Relaxed surfaces of Hf3Zr6O (Cmc21)

Miller indices refer to the conventional cell with roughly a = 9.7 Å, b = 16.9 Å, c = 5.2 Å. A slab's termination, or an adsorbate's site, needn't be the most stable one. Unless it was free, the lattice is the bulk crystal's, which may come from another functional.

A (061) slab (30 Hf, 10 O and 60 Zr atoms), relaxed in r2SCAN with the first 40 atoms held:
100
Lattice="9.7037 0 0 4.8519 17.5824 0 0 0 26.2992" pbc="T T F"
Hf 1.612 4.969 10.991
Hf 4.852 4.964 10.971
Hf 8.092 4.969 10.991
Zr 3.249 10.832 10.964
Zr 6.455 10.832 10.964
Zr 9.704 10.812 10.972
Zr 4.852 16.704 10.958
Zr 8.094 16.694 10.981
Zr 11.313 16.694 10.981
O 9.704 6.516 11.169
Zr 3.243 2.256 11.371
Zr 6.461 2.256 11.371
Zr 9.704 2.28 11.374
Zr 4.852 8.112 11.393
Zr 8.101 8.13 11.381
Zr 11.307 8.13 11.381
Hf 6.463 13.967 11.368
Hf 9.704 13.981 11.383
Hf 12.944 13.967 11.368
O 4.852 10.141 12.437
Hf 4.852 0.455 13.44
Zr 3.249 6.322 13.432
Zr 6.455 6.322 13.432
Zr 9.704 6.303 13.44
Zr 4.852 12.195 13.426
Zr 8.094 12.185 13.449
Zr 11.313 12.185 13.449
Hf 1.612 0.46 13.459
Hf 8.092 0.46 13.459
O 9.704 2.007 13.638
Zr 1.603 3.62 13.85
Zr 8.101 3.62 13.85
Hf 3.24 9.458 13.836
Hf 6.463 9.458 13.836
Zr 8.094 15.329 13.839
Zr 11.313 15.329 13.839
Zr 4.852 15.353 13.843
Zr 4.852 3.603 13.862
Hf 9.704 9.472 13.851
O 4.852 5.632 14.906
O 9.704 1.656 7.814
Zr 9.703 3.639 8.481
Hf 4.852 9.44 8.615
O 9.704 11.019 8.555
Zr 6.448 15.346 8.602
Zr 12.959 15.345 8.602
Zr 3.236 3.669 8.663
Zr 6.467 3.669 8.663
Hf 8.088 9.524 8.662
Hf 11.319 9.524 8.663
Zr 9.704 15.382 8.657
Hf 1.593 0.947 8.9
Hf 8.111 0.947 8.9
Zr 9.704 6.886 8.942
Hf 4.852 1.003 9.005
Zr 3.25 6.847 8.992
Zr 6.454 6.847 8.992
Zr 4.852 12.647 8.964
Zr 8.144 12.68 9.018
Zr 11.263 12.68 9.019
O 4.852 14.651 9.988
Zr 3.249 1.82 15.897
Zr 6.455 1.82 15.897
Zr 9.704 1.792 15.904
Zr 4.852 7.683 15.888
Zr 8.103 7.676 15.928
Zr 11.304 7.676 15.928
Hf 9.704 13.52 15.937
Hf 6.473 13.551 15.915
Hf 12.935 13.551 15.916
O 4.852 15.079 16.104
Zr 8.09 10.849 16.337
Zr 11.318 10.848 16.337
Zr 4.852 10.863 16.295
Zr 9.704 16.671 16.312
Hf 3.246 4.969 16.352
Hf 6.458 4.969 16.353
Hf 9.704 4.98 16.355
Zr 6.442 16.703 16.373
Zr 12.966 16.704 16.373
O 4.852 1.113 17.334
Zr 1.581 3.034 18.295
Zr 8.124 3.035 18.295
Zr 4.852 3.134 18.321
Hf 9.704 8.918 18.306
Hf 3.283 9.005 18.269
Hf 6.421 9.005 18.269
Zr 4.852 14.776 18.34
Zr 8.122 14.827 18.272
Zr 11.286 14.827 18.272
Zr 6.466 12.129 18.647
Zr 12.941 12.129 18.648
Hf 3.253 0.443 18.664
Hf 6.451 0.443 18.664
Hf 9.704 0.429 18.722
Zr 8.085 6.298 18.68
Zr 11.323 6.298 18.68
Zr 4.852 6.354 18.671
O 4.852 10.523 18.713
Zr 9.704 12.146 18.701

A (061) slab (30 Hf, 10 O and 60 Zr atoms), relaxed in r2SCAN with the first 40 atoms held:
100
Lattice="9.7037 0 0 4.8519 17.5824 0 0 0 26.3537" pbc="T T F"
O 4.852 5.632 11.448
Zr 3.249 1.813 12.443
Zr 6.455 1.813 12.443
Zr 4.852 7.686 12.437
Zr 9.704 1.793 12.451
Zr 8.094 7.675 12.46
Zr 11.313 7.675 12.46
Hf 6.463 13.533 12.47
Hf 9.704 13.528 12.45
Hf 12.944 13.533 12.47
O 4.852 15.08 12.648
Hf 3.24 4.948 12.847
Hf 6.463 4.948 12.847
Zr 8.094 10.819 12.85
Zr 11.313 10.819 12.85
Hf 9.704 4.962 12.862
Zr 4.852 10.844 12.854
Zr 6.455 16.693 12.861
Zr 9.704 16.676 12.873
Zr 12.953 16.693 12.861
O 4.852 1.122 13.917
Zr 1.609 3.166 14.928
Zr 4.852 3.176 14.906
Zr 8.094 3.166 14.928
Hf 3.24 9.024 14.939
Hf 6.463 9.024 14.939
Hf 9.704 9.019 14.919
Zr 4.852 14.866 14.92
Zr 8.101 14.886 14.912
Zr 11.307 14.886 14.912
O 4.852 10.571 15.117
Hf 3.24 0.439 15.316
Hf 6.463 0.439 15.316
Hf 9.704 0.453 15.331
Zr 4.852 6.335 15.322
Zr 8.094 6.31 15.319
Zr 11.313 6.31 15.319
Zr 6.455 12.184 15.329
Zr 9.704 12.167 15.341
Zr 12.953 12.184 15.329
Hf 4.852 4.923 7.61
O 9.704 6.499 7.557
Zr 9.704 10.837 7.65
Zr 3.288 10.887 7.601
Zr 6.416 10.887 7.601
Zr 4.852 16.704 7.57
Zr 8.078 16.677 7.631
Zr 11.33 16.677 7.631
Hf 1.611 5.002 7.666
Hf 8.093 5.002 7.666
Zr 9.704 2.365 7.949
Zr 4.852 8.176 7.921
Zr 3.255 2.324 7.995
Zr 6.449 2.324 7.995
Zr 8.145 8.17 8.017
Zr 11.263 8.17 8.017
Hf 9.704 14.04 8.068
Hf 6.442 14.06 8.079
Hf 12.966 14.06 8.079
O 4.852 10.152 8.989
Hf 4.852 0.415 9.947
Zr 3.257 6.32 9.923
Zr 6.447 6.32 9.923
Zr 8.106 12.121 9.949
Zr 11.301 12.121 9.949
Hf 1.609 0.445 9.958
Hf 8.095 0.445 9.958
Zr 9.704 6.306 9.977
Zr 4.852 12.191 10.009
O 9.704 2.013 10.177
Zr 1.612 3.608 10.399
Zr 4.852 3.608 10.399
Zr 8.092 3.608 10.399
Hf 3.25 9.443 10.362
Hf 6.454 9.443 10.362
Hf 9.704 9.427 10.408
Zr 8.088 15.309 10.392
Zr 11.319 15.309 10.392
Zr 4.852 15.376 10.395
O 9.704 14.192 16.351
Hf 9.704 4.388 17.293
Hf 3.278 4.479 17.281
Hf 6.425 4.479 17.281
Zr 6.433 16.113 17.301
Zr 12.974 16.113 17.301
Zr 9.704 16.232 17.311
Zr 4.852 10.271 17.358
Zr 8.096 10.374 17.428
Zr 11.311 10.374 17.428
Zr 3.224 7.585 17.633
Zr 6.48 7.585 17.633
Zr 1.623 1.77 17.665
Zr 4.852 1.828 17.674
Zr 8.081 1.77 17.665
O 4.852 6.006 17.725
Hf 4.852 13.489 17.706
Hf 8.084 13.542 17.67
Hf 11.323 13.542 17.67
Zr 9.704 7.617 17.865
O 9.704 9.564 18.469

A (331) slab (30 Hf, 10 O and 60 Zr atoms), relaxed in r2SCAN with the first 40 atoms held:
100
Lattice="9.7377 0 0 4.8349 17.5682 0 0 0 26.2986" pbc="T T F"
Hf 3.276 3.179 10.987
Zr 6.507 3.176 10.987
Zr 9.778 3.176 10.973
Hf 4.874 9.046 10.977
Zr 8.136 9.014 10.978
Zr 11.375 9.02 10.995
Hf 6.48 14.897 10.985
Zr 9.739 14.895 10.974
Zr 12.996 14.9 10.995
O 4.897 13.327 11.21
Zr 0.027 0.014 11.403
Zr 3.298 0.025 11.395
Hf 6.529 0.027 11.397
Zr 1.644 5.895 11.401
Zr 4.902 5.874 11.408
Hf 8.161 5.885 11.404
Zr 3.265 11.738 11.381
Zr 6.504 11.72 11.385
Hf 9.767 11.736 11.413
O 9.744 9.736 12.424
Hf 1.645 1.842 13.447
Zr 4.904 1.839 13.436
Hf 3.276 7.692 13.449
Zr 6.507 7.689 13.449
Zr 9.778 7.689 13.435
Zr 8.136 13.527 13.44
Hf 4.874 13.559 13.439
Zr 8.161 1.845 13.457
Zr 11.375 13.533 13.457
O 9.8 0.272 13.672
Zr 6.504 16.233 13.847
Zr 13.003 16.251 13.842
Zr 3.298 4.538 13.857
Hf 6.529 4.54 13.859
Zr 9.765 4.527 13.865
Zr 4.902 10.387 13.87
Hf 8.161 10.398 13.866
Zr 11.382 10.408 13.863
Hf 9.767 16.249 13.875
O 9.744 14.25 14.886
O 9.728 0.603 7.826
Zr 4.906 16.209 8.467
Zr 1.647 4.538 8.616
Zr 8.145 4.522 8.617
O 4.921 8.805 8.59
Zr 3.254 10.339 8.635
Zr 9.729 10.406 8.58
Hf 4.873 4.488 8.704
Hf 6.488 10.324 8.679
Hf 8.093 16.182 8.705
Zr 11.36 16.163 8.683
Zr 1.644 1.347 8.888
Hf 8.176 1.318 8.947
Zr 4.92 1.265 9.027
Zr 3.332 7.186 9.006
Zr 6.475 7.163 9.041
Hf 9.755 7.209 9.016
Zr 4.854 12.972 8.972
Zr 8.156 13 9.027
Hf 11.338 13.001 9.062
O 9.755 5.218 9.984
Zr 3.31 0.475 15.892
Zr 6.53 0.474 15.924
Hf 9.786 0.518 15.895
Zr 8.147 6.345 15.912
Hf 11.399 6.346 15.888
Zr 4.916 6.362 15.907
Zr 6.504 12.196 15.916
Zr 9.753 12.199 15.899
Hf 13.024 12.204 15.931
O 9.8 4.788 16.123
Zr 1.672 3.164 16.344
Hf 4.945 3.202 16.323
Zr 3.31 9.032 16.346
Zr 9.771 9.012 16.326
Zr 8.187 3.168 16.377
Hf 6.545 9.048 16.359
Zr 4.905 14.888 16.351
Hf 8.16 14.919 16.366
Zr 11.367 14.89 16.387
O 4.911 1.197 17.316
Hf 11.342 10.881 18.246
Hf 13.038 16.856 18.244
Zr 3.328 5.055 18.255
Zr 6.517 5.051 18.304
Hf 9.799 5.107 18.295
Zr 8.215 10.865 18.318
Zr 4.864 10.975 18.32
Zr 6.452 16.834 18.268
Zr 9.778 16.761 18.338
Hf 3.331 1.869 18.648
Hf 4.948 7.716 18.643
Zr 11.426 7.726 18.646
Hf 6.541 13.596 18.615
Zr 6.507 1.861 18.735
Zr 9.813 1.881 18.744
Zr 8.166 7.735 18.671
O 9.829 9.312 18.727
Zr 9.733 13.522 18.699
Zr 13.019 13.595 18.688

A (001) slab (12 Hf, 4 O and 24 Zr atoms), relaxed in r2SCAN with the first 20 atoms held:
40
Lattice="9.7037 0 0 4.8519 8.4428 0 0 0 24.0379" pbc="T T F"
Zr 1.609 0.926 10.09
Zr 4.852 0.941 10.07
Zr 8.094 0.926 10.09
Zr 3.249 3.756 10.084
Zr 6.455 3.756 10.084
Zr 9.704 3.758 10.105
Hf 8.092 6.547 10.098
Hf 11.315 6.547 10.098
Hf 4.852 6.567 10.093
O 4.852 2.795 11.397
Zr 9.704 7.502 12.641
Hf 3.24 1.896 12.668
Hf 6.463 1.896 12.668
Hf 9.704 1.876 12.663
Zr 4.852 4.685 12.675
Zr 8.101 4.687 12.654
Zr 11.307 4.687 12.654
Zr 6.461 7.517 12.661
Zr 12.946 7.517 12.661
O 9.704 5.648 13.967
Zr 4.852 4.651 7.648
Zr 8.114 4.676 7.59
Zr 11.293 4.676 7.59
Zr 9.704 7.501 7.598
Hf 3.238 1.882 7.672
Hf 6.465 1.882 7.672
Hf 9.704 1.895 7.69
Zr 6.483 7.523 7.694
Zr 12.924 7.523 7.694
O 9.704 5.642 8.876
Zr 1.565 0.884 15.095
Zr 8.138 0.884 15.095
Hf 4.852 6.618 15.1
Hf 8.066 6.57 15.109
Hf 11.342 6.57 15.109
Zr 4.852 0.966 15.163
Zr 3.255 3.746 15.202
Zr 6.449 3.746 15.202
Zr 9.704 3.745 15.155
O 4.852 2.803 16.115

A (010) slab (12 Hf, 4 O and 24 Zr atoms), relaxed in r2SCAN with the first 17 atoms held:
40
Lattice="5.1409 0 0 0 9.7037 0 0 0 30.9246" pbc="T T F"
Zr 2.557 1.609 13.113
Zr 2.537 4.852 13.128
Zr 2.557 8.094 13.113
Hf 5.13 0 14.063
Hf 5.135 3.24 14.083
Hf 5.135 6.463 14.083
O 3.864 4.852 14.982
Zr 2.572 0 15.945
Zr 2.551 3.249 15.943
Zr 2.551 6.455 15.943
Zr 5.121 1.603 16.874
Zr 0.001 4.852 16.871
Zr 5.121 8.101 16.874
O 1.293 0 17.835
Hf 2.565 1.612 18.734
Hf 2.565 8.092 18.734
Hf 2.56 4.852 18.754
Zr 2.501 1.571 7.629
Zr 2.549 4.852 7.57
Zr 2.501 8.132 7.629
Zr 5.088 0 8.46
Zr 5.096 3.243 8.505
Zr 5.096 6.461 8.505
O 1.299 4.852 9.389
Hf 2.555 0 10.317
Hf 2.565 3.248 10.309
Hf 2.565 6.456 10.309
Zr 5.12 1.603 11.253
Zr 5.111 4.852 11.274
Zr 5.12 8.101 11.253
Zr 5.099 0 19.652
Zr 0.003 3.246 19.698
Zr 0.003 6.458 19.698
Zr 2.577 3.258 21.477
Zr 2.577 6.445 21.477
Zr 2.54 0 21.663
Hf 5.112 1.598 22.437
Hf 0.005 4.852 22.409
Hf 5.112 8.105 22.437
O 4.145 0 23.195

A (110) slab (12 Hf, 4 O and 24 Zr atoms), relaxed in r2SCAN with the first 17 atoms held:
40
Lattice="5.1409 0 0 0 9.7377 0 0 0 30.9159" pbc="T T F"
Hf 5.13 3.208 13.123
Zr 5.127 6.44 13.122
Zr 5.121 9.71 13.134
Zr 2.557 4.834 14.045
Zr 2.572 1.576 14.061
Hf 2.565 8.093 14.053
O 1.293 9.676 15.003
Zr 5.121 1.57 15.913
Hf 5.135 4.806 15.942
Zr 5.108 8.068 15.926
Hf 2.565 9.699 16.848
Zr 2.551 3.197 16.877
Zr 2.537 6.437 16.864
O 3.864 4.829 17.788
Zr 0.001 3.191 18.729
Hf 5.135 6.412 18.737
Zr 5.127 9.671 18.745
Zr 5.094 3.266 7.648
Zr 5.088 6.437 7.606
Hf 5.13 9.732 7.634
Zr 2.52 1.623 8.516
Hf 2.53 4.877 8.51
Zr 2.534 8.092 8.485
O 3.866 9.732 9.37
Zr 5.139 4.839 10.346
Zr 0.001 8.098 10.33
Hf 5.131 1.581 10.357
Hf 2.558 6.459 11.249
Zr 2.555 3.247 11.251
Zr 2.547 9.696 11.256
Zr 2.537 4.807 19.625
Hf 2.574 1.556 19.651
Zr 2.578 8.065 19.662
Zr 5.139 1.528 21.435
Hf 0.011 8.052 21.433
Zr 5.092 4.82 21.672
Hf 2.524 3.198 22.378
Zr 2.528 6.408 22.438
Zr 2.573 9.677 22.373
O 1.526 4.754 23.164

A (041) slab (24 Hf, 8 O and 48 Zr atoms), relaxed in r2SCAN with the first 28 atoms held:
80
Lattice="9.7037 0 0 4.8519 13.304 0 0 0 27.1632" pbc="T T F"
O 9.704 4.146 11.95
Zr 4.852 5.755 11.874
Zr 8.101 5.77 11.859
Zr 11.307 5.77 11.859
Hf 4.852 2.584 12.043
Hf 1.612 2.592 12.061
Hf 8.092 2.592 12.061
O 4.852 7.943 12.523
Zr 9.704 0.021 12.937
Zr 8.094 13.3 12.938
Zr 11.313 13.3 12.938
Zr 4.852 10.144 13.114
Zr 8.094 10.139 13.138
Zr 11.313 10.139 13.138
Hf 3.24 7.531 14.025
Hf 6.463 7.531 14.025
Hf 9.704 7.547 14.037
Zr 3.249 4.374 14.209
Zr 6.455 4.374 14.209
Zr 9.704 4.357 14.221
Zr 1.603 1.797 15.121
Zr 4.852 1.782 15.136
Zr 8.101 1.797 15.121
O 9.704 0.172 15.212
Hf 6.463 11.923 15.324
Hf 9.704 11.915 15.305
Hf 12.944 11.923 15.324
O 4.852 3.969 15.786
Hf 1.588 2.309 7.805
Hf 4.852 2.277 7.778
Hf 8.116 2.309 7.805
Zr 9.704 12.401 7.832
Zr 6.417 12.459 7.788
Zr 12.991 12.459 7.788
O 9.704 8.052 8.516
Zr 4.852 9.804 8.564
Zr 8.139 9.796 8.66
Zr 11.268 9.796 8.66
Hf 4.852 6.475 8.833
Hf 8.096 6.581 8.845
Hf 11.311 6.581 8.845
O 4.852 11.95 9.277
Zr 3.256 3.985 9.713
Zr 6.448 3.985 9.713
Zr 9.704 4.072 9.674
Zr 3.268 0.747 9.868
Zr 6.436 0.747 9.868
Zr 9.704 0.841 9.927
Hf 6.455 11.471 10.745
Hf 12.952 11.471 10.745
Hf 9.704 11.469 10.784
Zr 3.265 8.314 10.87
Zr 6.438 8.314 10.87
Zr 9.704 8.307 10.911
Zr 4.852 9.359 16.2
Zr 8.098 9.387 16.26
Zr 11.31 9.387 16.26
Zr 4.852 6.166 16.365
Zr 8.114 6.202 16.401
Zr 11.293 6.202 16.401
Hf 3.253 3.595 17.315
Hf 6.45 3.595 17.315
Hf 9.704 3.58 17.291
Zr 9.704 0.315 17.503
Zr 3.209 0.362 17.463
Zr 6.495 0.362 17.463
Zr 6.474 11.045 18.297
Zr 12.934 11.045 18.297
Hf 3.287 7.887 18.462
Hf 6.416 7.887 18.462
Hf 9.704 7.864 18.534
Zr 9.704 11.281 18.546
O 4.852 9.474 18.622
O 4.852 0.079 18.882
Zr 8.1 5.265 19.325
Zr 11.308 5.265 19.325
Zr 1.59 2.101 19.435
Zr 8.114 2.101 19.435
Zr 4.852 5.336 19.362
Zr 4.852 2.111 19.485

A (221) slab (24 Hf, 8 O and 48 Zr atoms), relaxed in r2SCAN with the first 28 atoms held:
80
Lattice="9.7377 0 0 4.8349 13.2853 0 0 0 27.1129" pbc="T T F"
Zr 6.504 9.543 11.82
Zr 13.003 9.562 11.819
Hf 9.767 9.554 11.85
O 4.897 11.155 11.945
Hf 6.48 12.74 12.016
Zr 9.739 12.739 12.005
Zr 12.996 12.74 12.026
O 9.744 7.402 12.473
Zr 3.298 2.027 12.918
Hf 6.529 2.029 12.921
Zr 9.765 2.015 12.923
Hf 3.276 5.202 13.102
Zr 6.507 5.2 13.101
Zr 9.778 5.202 13.088
Zr 4.902 7.773 14.014
Hf 8.161 7.784 14.013
Zr 11.382 7.795 14.011
Zr 8.136 10.939 14.174
Zr 11.375 10.941 14.192
Hf 4.874 10.97 14.179
Zr 1.669 0.236 15.076
Hf 4.932 0.247 15.106
Zr 8.168 0.255 15.074
O 9.8 1.848 15.201
Hf 1.645 3.433 15.271
Zr 4.904 3.432 15.26
Zr 8.161 3.434 15.282
O 9.744 11.38 15.729
Zr 6.455 12.97 7.727
Zr 9.743 13.017 7.722
Zr 1.61 2.876 7.757
Zr 8.165 2.88 7.771
Hf 12.991 12.99 7.795
Hf 4.845 2.929 7.858
O 4.913 7.235 8.519
Zr 3.318 5.545 8.617
Hf 9.749 5.502 8.595
Zr 6.47 5.495 8.669
Hf 6.477 8.725 8.827
Zr 3.259 8.779 8.754
Zr 9.73 8.84 8.774
O 9.751 3.374 9.237
Zr 4.864 11.238 9.66
Zr 8.157 11.317 9.709
Hf 11.333 11.342 9.726
Hf 3.282 1.233 9.823
Zr 6.456 1.293 9.828
Zr 9.776 1.184 9.88
Zr 1.648 3.836 10.731
Zr 4.887 3.841 10.788
Hf 8.177 3.815 10.76
Hf 4.852 7.027 10.883
Zr 8.141 6.994 10.863
Zr 11.351 7.008 10.851
Zr 3.319 5.95 16.239
Zr 9.768 5.985 16.19
Hf 6.536 5.96 16.265
Zr 9.74 9.184 16.343
Zr 6.495 9.141 16.361
Hf 13.035 9.145 16.359
Zr 4.921 11.734 17.247
Zr 11.358 11.693 17.311
Hf 8.171 11.775 17.293
Zr 3.268 1.687 17.415
Zr 6.594 1.665 17.436
Hf 9.799 1.724 17.441
Zr 1.684 4.282 18.256
Zr 8.19 4.27 18.288
Hf 4.979 4.072 18.43
Hf 11.337 7.483 18.401
Zr 8.211 7.44 18.488
Zr 4.852 7.496 18.524
O 9.836 5.834 18.594
O 4.915 2.019 18.83
Hf 6.536 10.105 19.24
Zr 13.037 10.068 19.313
Hf 13.049 13.253 19.343
Zr 9.717 10.016 19.352
Zr 6.481 13.262 19.39
Zr 9.779 13.281 19.469

A (130) slab (18 Hf, 6 O and 36 Zr atoms), relaxed in r2SCAN with the first 20 atoms held:
60
Lattice="5.1409 0 0 0 16.8269 0 0 0 28.0199" pbc="T T F"
Zr 5.127 1.817 12.392
Hf 2.565 3.715 12.371
O 1.293 5.56 12.402
Zr 5.121 7.429 12.375
Zr 2.551 9.32 12.396
O 3.864 11.188 12.369
Hf 5.135 13.034 12.399
Zr 2.557 14.931 12.379
Zr 2.557 0.888 13.994
Zr 5.108 4.63 14.006
Hf 2.565 6.503 13.989
Zr 0.001 10.24 14.003
Zr 2.551 12.093 14.004
Hf 5.13 15.846 14.008
Zr 2.537 3.686 15.634
Zr 5.127 7.427 15.646
Hf 2.56 9.296 15.631
Zr 5.121 13.05 15.635
Zr 2.572 14.902 15.636
Hf 5.135 1.813 15.651
Zr 2.71 1.067 7.595
O 3.887 2.866 7.564
Hf 4.989 4.614 7.636
Hf 2.423 12.18 7.629
O 1.325 13.928 7.592
Zr 0.095 15.696 7.613
Zr 2.57 6.784 7.655
Zr 5.137 10.008 7.661
Zr 0.039 1.849 9.073
Zr 2.496 3.784 9.066
Zr 5.051 12.959 9.066
Hf 2.585 14.923 9.084
Hf 0.004 7.488 9.22
Zr 2.571 9.292 9.214
Hf 2.619 0.928 10.726
Zr 5.097 4.63 10.785
Zr 2.569 6.509 10.776
Hf 5.134 10.244 10.795
Zr 2.511 12.139 10.79
Zr 0.035 15.827 10.753
O 3.862 2.757 17.216
Zr 2.558 6.498 17.248
Hf 2.557 12.117 17.243
O 1.291 13.954 17.239
Zr 2.556 0.897 17.301
Hf 5.129 4.597 17.268
Zr 5.133 10.212 17.254
Zr 5.127 15.813 17.273
Hf 0.012 7.437 18.823
Zr 2.583 9.245 18.814
Zr 5.134 1.876 18.884
Zr 2.555 3.651 18.871
Zr 5.111 13.049 18.867
Hf 2.553 14.843 18.863
Hf 0.01 10.035 20.317
Hf 2.565 0.971 20.356
Zr 5.122 4.544 20.375
Zr 2.579 6.696 20.359
Zr 2.541 12.16 20.357
Zr 5.12 15.703 20.377

A (100) slab (18 Hf, 6 O and 36 Zr atoms), relaxed in r2SCAN with the first 20 atoms held:
60
Lattice="5.1409 0 0 0 16.8857 0 0 0 27.9527" pbc="T T F"
Zr 5.108 0.941 12.352
O 1.293 2.795 12.352
Zr 2.572 4.685 12.352
Hf 5.13 6.567 12.352
Hf 2.56 10.319 12.352
Zr 0.001 12.201 12.352
O 3.864 14.091 12.352
Zr 2.537 15.945 12.352
Hf 2.565 1.896 13.963
Zr 5.121 3.756 13.955
Zr 2.557 7.517 13.961
Zr 5.127 9.369 13.961
Zr 2.551 13.13 13.955
Hf 5.135 14.99 13.963
Zr 5.127 0.926 15.594
Zr 2.551 4.687 15.601
Hf 5.135 6.547 15.592
Hf 2.565 10.339 15.592
Zr 5.121 12.199 15.601
Zr 2.557 15.96 15.594
Zr 4.964 3.764 7.55
O 3.851 5.581 7.581
Zr 2.664 7.36 7.631
Zr 0.093 9.525 7.631
O 1.281 11.305 7.581
Zr 2.394 13.121 7.55
Hf 2.593 1.558 7.658
Hf 0.022 15.327 7.658
Zr 2.466 4.533 8.974
Zr 5.037 12.353 8.974
Hf 0.004 6.486 9.087
Hf 2.574 10.4 9.087
Zr 0.019 0.918 9.215
Zr 2.589 15.968 9.215
Zr 2.608 7.484 10.715
Zr 0.038 9.401 10.715
Hf 2.569 1.889 10.761
Zr 5.096 3.768 10.763
Zr 2.526 13.118 10.763
Hf 5.14 14.997 10.761
Hf 2.567 1.877 17.195
Zr 5.137 3.766 17.22
O 3.861 5.643 17.176
Zr 2.547 7.494 17.227
Zr 5.117 9.392 17.227
O 1.291 11.243 17.176
Zr 2.566 13.119 17.22
Hf 5.138 15.009 17.195
Zr 0.022 0.891 18.76
Zr 2.557 4.731 18.823
Hf 5.132 6.512 18.803
Hf 2.561 10.374 18.803
Zr 5.127 12.154 18.823
Zr 2.592 15.995 18.76
Hf 2.589 1.719 20.244
Hf 0.019 15.166 20.244
Zr 5.123 3.846 20.321
Zr 2.557 7.388 20.32
Zr 5.127 9.498 20.32
Zr 2.553 13.04 20.321

A (332) slab (36 Hf, 12 O and 72 Zr atoms), relaxed in r2SCAN with the first 42 atoms held:
120
Lattice="9.7377 0 0 -0.0678 22.8254 0 0 0 26.9944" pbc="T T F"
O 4.841 15.106 11.606
O -0.006 18.896 11.619
Zr 1.638 5.214 11.918
Hf 4.874 5.245 11.908
Zr 8.136 5.215 11.899
Zr 1.605 12.837 11.913
Zr 4.875 12.841 11.901
Hf 8.111 12.839 11.915
Hf 1.577 20.455 11.915
Zr 4.836 20.456 11.904
Zr 8.093 20.454 11.926
Zr 0.027 0.034 13.179
Zr 3.298 0.047 13.175
Hf 6.529 0.048 13.178
Hf 0.029 7.649 13.192
Zr 6.504 7.643 13.16
Zr 3.265 7.661 13.162
Zr -0.001 15.254 13.185
Hf 3.258 15.265 13.185
Zr 6.479 15.276 13.185
O 0.006 5.43 13.501
O 4.897 9.22 13.514
Zr 0.04 3.165 13.796
Hf 3.276 3.163 13.81
Zr 6.507 3.161 13.808
Zr 0.001 10.78 13.799
Zr 3.258 10.778 13.82
Hf 6.48 10.779 13.81
Hf -0.029 18.395 13.803
Zr 3.233 18.364 13.794
Zr 6.473 18.364 13.813
Zr 1.644 5.6 15.08
Zr 4.902 5.578 15.08
Hf 8.161 5.589 15.08
Hf 1.627 13.198 15.073
Zr 4.862 13.184 15.073
Zr 8.133 13.197 15.07
Zr 1.602 20.792 15.055
Hf 4.864 20.799 15.086
Zr 8.1 20.811 15.057
O 4.841 18.58 15.396
O -0.006 22.37 15.409
Zr 1.55 21.304 7.701
Zr 4.85 21.342 7.688
Hf 8.102 21.308 7.771
O 0.003 15.844 7.975
Zr 1.61 1.637 8.186
Zr 8.171 1.632 8.197
Hf 1.613 17.022 8.245
Zr 4.838 17.128 8.207
Zr 8.079 17.054 8.185
Hf 4.853 1.669 8.306
Hf 0.018 4.104 9.426
Zr -0.032 19.334 9.417
Zr 3.317 4.136 9.45
Zr 6.476 4.083 9.482
Zr 3.268 19.428 9.464
Hf 6.431 19.435 9.468
O 4.918 5.817 9.595
Zr 0.008 11.636 9.632
Zr 6.484 11.657 9.609
O 0.013 1.903 9.723
Hf 3.243 11.655 9.661
Hf -0.035 14.923 9.888
Zr 3.252 14.918 10.024
Zr 6.45 14.909 10.019
Zr -0.027 22.476 10.047
Hf 3.218 22.54 9.986
Zr 6.386 22.59 10.005
Zr 3.269 7.306 10.051
Hf 6.479 7.254 10.11
Zr 0.002 7.351 10.072
Zr 1.648 2.119 11.268
Zr 4.888 2.129 11.335
Hf 8.172 2.103 11.29
Hf 1.605 9.693 11.344
Zr 4.864 9.653 11.277
Zr 8.156 9.688 11.338
Zr 1.577 17.251 11.29
Hf 4.867 17.289 11.266
Zr 8.129 17.27 11.265
Hf 1.624 1.177 15.672
Zr 4.899 1.235 15.684
Zr 8.184 1.171 15.694
Zr 1.69 8.726 15.712
Zr 8.106 8.725 15.679
Hf 4.891 8.768 15.711
Zr 1.592 16.298 15.689
Zr 4.843 16.326 15.704
Hf 8.122 16.302 15.7
Zr 0.024 3.514 16.946
Hf 6.539 3.511 16.948
Zr 3.273 11.192 16.887
Zr 6.52 11.197 16.857
Zr 0.004 18.71 16.945
Zr 3.283 3.502 16.966
Hf 0.057 10.949 17.002
Zr 6.45 18.698 17.016
Hf 3.267 18.763 17.002
O 0.011 8.85 17.14
Hf 3.316 6.71 17.367
Zr 6.484 6.697 17.398
O 4.925 12.681 17.42
Zr 0.031 6.75 17.486
Zr 3.298 14.293 17.533
Hf 6.428 14.334 17.476
Zr -0.037 14.34 17.568
Zr 3.178 21.939 17.559
Zr 6.536 21.918 17.58
Hf -0.019 21.954 17.589
Hf 4.956 1.336 18.747
Zr 1.632 1.487 18.691
Zr 8.175 1.507 18.728
Hf 1.626 16.811 18.672
Zr 8.135 16.779 18.737
Zr 4.819 16.723 18.781
O 4.839 22.064 18.989
Hf 8.155 19.937 19.229
Zr 1.564 19.938 19.262
Zr 4.862 19.98 19.351
